Relaxed structures from a DFT study of N on O's site in Al2O3 (R-3c)

They can include metastable forms, forms that only their symmetry keeps from distorting, and reference structures, such as a clean host or a free molecule. Many lattices were held, and may come from another functional. Learned potentials proposed many of the starting structures, and made any amorphous part.

A supercell with the defect (32 Al, 1 N and 47 O atoms, charge -1), relaxed in r2SCAN:
80
Lattice="4.7596 8.2438 0 9.5191 0 0 4.7596 -2.7479 -8.6642" pbc="T T T"
Al 11.88 4.17 -8.457
Al 9.512 -0.005 -8.426
Al 14.283 -0.004 -8.426
Al 16.66 4.116 -8.428
O 10.447 -1.373 -7.581
O 7.865 -0.109 -7.587
O 12.628 -0.108 -7.579
O 10.24 1.474 -7.572
O 15.003 1.489 -7.579
O 8.055 2.742 -7.578
O 12.817 2.762 -7.584
O 15.017 4.01 -7.571
O 17.39 5.608 -7.584
O 5.672 -1.355 -7.55
O 10.235 3.984 -7.548
O 12.649 5.613 -7.542
Al 7.138 1.368 -6.739
Al 11.899 1.385 -6.744
Al 9.525 5.493 -6.742
Al 14.283 5.498 -6.734
Al 7.144 -1.377 -6.277
Al 11.902 -1.37 -6.259
Al 9.517 2.746 -6.255
Al 14.277 2.753 -6.264
O 4.031 -1.49 -5.416
O 8.79 -1.484 -5.415
O 6.415 0.113 -5.416
O 11.173 0.113 -5.418
O 8.595 1.371 -5.414
O 13.361 1.379 -5.422
O 6.411 2.635 -5.415
O 11.174 2.634 -5.414
O 8.785 4.233 -5.408
O 13.553 4.23 -5.405
O 10.975 5.495 -5.412
O 15.739 5.492 -5.425
Al 4.763 0.001 -4.575
Al 9.52 -0.006 -4.553
Al 7.136 4.126 -4.566
Al 11.894 4.122 -4.571
Al 7.145 1.372 -4.092
Al 11.898 1.367 -4.088
Al 9.51 5.501 -4.086
Al 14.275 5.493 -4.096
O 3.331 -0.002 -3.282
O 5.497 1.265 -3.252
O 10.236 1.279 -3.28
O 7.867 2.865 -3.251
O 5.677 4.114 -3.259
O 10.437 4.124 -3.251
O 10.262 6.982 -3.257
O 14.992 6.966 -3.288
O 8.06 0.004 -3.243
O 12.626 2.858 -3.245
O 7.858 5.394 -3.246
O 12.624 5.379 -3.249
Al 4.764 2.744 -2.402
Al 9.521 2.742 -2.404
Al 7.108 6.911 -2.373
Al 11.907 6.874 -2.404
Al 4.752 -0.01 -1.926
Al 9.557 -0.005 -1.881
Al 7.144 4.124 -1.926
Al 11.899 4.124 -1.922
N 1.665 -0.136 -1.083
O 6.411 -0.112 -1.082
O 4.058 1.496 -1.083
O 8.774 1.502 -1.086
O 6.223 2.746 -1.086
O 10.972 2.77 -1.079
O 4.032 4.009 -1.083
O 8.793 4.006 -1.083
O 6.407 5.548 -1.075
O 11.17 5.602 -1.08
O 8.651 6.843 -1.091
O 13.335 6.851 -1.082
Al 2.366 1.339 -0.285
Al 7.138 1.376 -0.244
Al 4.772 5.498 -0.24
Al 9.515 5.493 -0.24

A supercell with the defect (32 Al, 1 N and 47 O atoms, charge -1), relaxed in HSE06:
80
Lattice="4.7596 8.2438 0 9.5191 0 0 4.7596 -2.7479 -8.6642" pbc="T T T"
Al 11.88 4.17 -8.456
Al 9.512 -0.005 -8.425
Al 14.283 -0.005 -8.425
Al 16.66 4.115 -8.427
O 5.673 -1.356 -7.551
O 10.448 -1.373 -7.581
O 7.864 -0.109 -7.588
O 12.627 -0.108 -7.579
O 10.24 1.474 -7.572
O 15.003 1.489 -7.579
O 8.055 2.741 -7.578
O 12.817 2.762 -7.584
O 15.017 4.009 -7.571
O 17.389 5.609 -7.584
O 10.234 3.984 -7.548
O 12.65 5.614 -7.542
Al 7.138 1.368 -6.74
Al 11.899 1.385 -6.745
Al 9.525 5.493 -6.744
Al 14.284 5.498 -6.735
Al 7.145 -1.378 -6.277
Al 11.902 -1.37 -6.258
Al 9.516 2.746 -6.254
Al 14.277 2.753 -6.263
O 4.031 -1.49 -5.416
O 8.79 -1.484 -5.415
O 6.415 0.113 -5.416
O 11.173 0.113 -5.417
O 8.595 1.371 -5.414
O 13.361 1.379 -5.422
O 6.412 2.635 -5.415
O 11.174 2.634 -5.414
O 8.785 4.233 -5.408
O 13.553 4.23 -5.405
O 10.975 5.494 -5.413
O 15.739 5.492 -5.425
Al 4.763 0.002 -4.575
Al 9.52 -0.006 -4.554
Al 7.136 4.126 -4.567
Al 11.894 4.122 -4.572
Al 7.145 1.372 -4.091
Al 11.898 1.367 -4.086
Al 9.509 5.501 -4.085
Al 14.274 5.493 -4.095
O 3.332 -0.001 -3.281
O 5.497 1.264 -3.252
O 10.236 1.279 -3.279
O 7.867 2.866 -3.251
O 5.677 4.113 -3.259
O 10.437 4.124 -3.251
O 10.261 6.982 -3.257
O 14.991 6.966 -3.288
O 8.061 0.004 -3.243
O 12.626 2.858 -3.246
O 7.858 5.394 -3.246
O 12.623 5.379 -3.249
Al 4.764 2.743 -2.403
Al 9.521 2.742 -2.405
Al 7.108 6.911 -2.374
Al 11.907 6.874 -2.405
Al 4.752 -0.01 -1.925
Al 9.557 -0.006 -1.878
Al 7.144 4.125 -1.925
Al 11.899 4.125 -1.921
N 1.666 -0.138 -1.083
O 6.412 -0.113 -1.082
O 4.059 1.496 -1.084
O 8.775 1.502 -1.085
O 6.222 2.746 -1.085
O 10.971 2.77 -1.081
O 4.032 4.009 -1.083
O 8.793 4.006 -1.083
O 6.407 5.549 -1.075
O 11.17 5.602 -1.08
O 8.651 6.844 -1.09
O 13.334 6.851 -1.082
Al 2.366 1.339 -0.288
Al 7.137 1.376 -0.245
Al 4.772 5.498 -0.241
Al 9.515 5.493 -0.241

A supercell with the defect (32 Al, 1 N and 47 O atoms, charge -1), relaxed in PBEsol:
80
Lattice="4.7596 8.2438 0 9.5191 0 0 4.7596 -2.7479 -8.6642" pbc="T T T"
Al 11.882 4.168 -8.455
Al 9.512 -0.004 -8.425
Al 14.283 -0.005 -8.425
Al 16.66 4.116 -8.426
O 5.674 -1.354 -7.55
O 10.449 -1.373 -7.581
O 7.863 -0.111 -7.588
O 12.627 -0.109 -7.579
O 10.239 1.475 -7.572
O 15.002 1.49 -7.578
O 8.056 2.742 -7.578
O 12.818 2.762 -7.584
O 15.016 4.008 -7.571
O 17.389 5.61 -7.585
O 10.236 3.982 -7.548
O 12.648 5.615 -7.543
Al 7.138 1.368 -6.741
Al 11.899 1.385 -6.746
Al 9.526 5.493 -6.746
Al 14.284 5.498 -6.736
Al 7.144 -1.378 -6.274
Al 11.902 -1.37 -6.257
Al 9.517 2.745 -6.253
Al 14.277 2.752 -6.261
O 4.032 -1.492 -5.417
O 8.79 -1.485 -5.415
O 6.416 0.114 -5.415
O 11.173 0.114 -5.418
O 8.593 1.37 -5.415
O 13.359 1.379 -5.422
O 6.413 2.633 -5.415
O 11.175 2.632 -5.413
O 8.786 4.234 -5.408
O 13.553 4.231 -5.405
O 10.974 5.495 -5.412
O 15.738 5.492 -5.425
Al 4.764 0.001 -4.577
Al 9.52 -0.006 -4.556
Al 7.136 4.126 -4.569
Al 11.894 4.122 -4.573
Al 7.145 1.372 -4.089
Al 11.898 1.366 -4.085
Al 9.509 5.501 -4.085
Al 14.274 5.492 -4.094
O 3.332 -0.003 -3.282
O 5.496 1.264 -3.252
O 10.234 1.278 -3.28
O 7.867 2.867 -3.252
O 5.678 4.114 -3.259
O 10.438 4.124 -3.251
O 10.261 6.984 -3.258
O 14.991 6.967 -3.287
O 8.062 0.005 -3.242
O 12.625 2.859 -3.245
O 7.857 5.394 -3.246
O 12.622 5.378 -3.249
Al 4.764 2.744 -2.404
Al 9.521 2.742 -2.406
Al 7.108 6.909 -2.375
Al 11.906 6.874 -2.406
Al 4.75 -0.009 -1.924
Al 9.556 -0.005 -1.88
Al 7.145 4.123 -1.925
Al 11.899 4.125 -1.92
N 1.666 -0.137 -1.083
O 6.411 -0.114 -1.082
O 4.059 1.497 -1.083
O 8.774 1.503 -1.087
O 6.221 2.746 -1.085
O 10.971 2.771 -1.079
O 4.033 4.009 -1.084
O 8.794 4.005 -1.083
O 6.409 5.55 -1.074
O 11.17 5.604 -1.08
O 8.649 6.843 -1.091
O 13.333 6.852 -1.083
Al 2.366 1.34 -0.286
Al 7.137 1.376 -0.246
Al 4.772 5.5 -0.242
Al 9.516 5.492 -0.241

A supercell with the defect (32 Al, 1 N and 47 O atoms, charge -1), relaxed in RPBE:
80
Lattice="4.7596 8.2438 0 9.5191 0 0 4.7596 -2.7479 -8.6642" pbc="T T T"
Al 11.88 4.17 -8.456
Al 9.512 -0.004 -8.425
Al 14.283 -0.005 -8.425
Al 16.66 4.116 -8.426
O 5.67 -1.355 -7.552
O 10.444 -1.372 -7.581
O 7.865 -0.107 -7.589
O 12.629 -0.105 -7.579
O 10.241 1.471 -7.572
O 15.004 1.486 -7.578
O 8.052 2.742 -7.578
O 12.813 2.763 -7.584
O 15.018 4.012 -7.571
O 17.391 5.606 -7.585
O 10.238 3.986 -7.549
O 12.651 5.611 -7.544
Al 7.138 1.368 -6.741
Al 11.899 1.385 -6.746
Al 9.526 5.493 -6.746
Al 14.284 5.498 -6.736
Al 7.145 -1.378 -6.275
Al 11.902 -1.369 -6.257
Al 9.517 2.745 -6.253
Al 14.277 2.753 -6.261
O 4.03 -1.488 -5.417
O 8.788 -1.481 -5.415
O 6.414 0.11 -5.416
O 11.171 0.111 -5.418
O 8.598 1.37 -5.414
O 13.364 1.379 -5.422
O 6.41 2.637 -5.415
O 11.173 2.636 -5.413
O 8.784 4.23 -5.408
O 13.551 4.227 -5.405
O 10.978 5.495 -5.413
O 15.742 5.492 -5.425
Al 4.764 0.001 -4.577
Al 9.52 -0.006 -4.555
Al 7.136 4.126 -4.568
Al 11.894 4.122 -4.573
Al 7.145 1.372 -4.089
Al 11.898 1.367 -4.085
Al 9.509 5.501 -4.084
Al 14.274 5.492 -4.094
O 3.328 -0.003 -3.281
O 5.498 1.267 -3.252
O 10.237 1.281 -3.279
O 7.869 2.863 -3.251
O 5.674 4.114 -3.259
O 10.434 4.124 -3.251
O 10.263 6.98 -3.258
O 14.993 6.964 -3.286
O 8.058 0.005 -3.242
O 12.627 2.856 -3.245
O 7.858 5.398 -3.245
O 12.625 5.382 -3.25
Al 4.764 2.744 -2.404
Al 9.522 2.742 -2.406
Al 7.107 6.91 -2.374
Al 11.906 6.874 -2.406
Al 4.751 -0.009 -1.924
Al 9.558 -0.006 -1.878
Al 7.145 4.124 -1.925
Al 11.899 4.125 -1.92
N 1.665 -0.135 -1.083
O 6.409 -0.11 -1.082
O 4.056 1.493 -1.083
O 8.773 1.499 -1.087
O 6.225 2.746 -1.086
O 10.975 2.77 -1.079
O 4.031 4.013 -1.083
O 8.792 4.008 -1.083
O 6.407 5.547 -1.074
O 11.168 5.6 -1.08
O 8.652 6.843 -1.091
O 13.338 6.852 -1.083
Al 2.365 1.338 -0.288
Al 7.137 1.375 -0.246
Al 4.773 5.5 -0.241
Al 9.515 5.492 -0.24
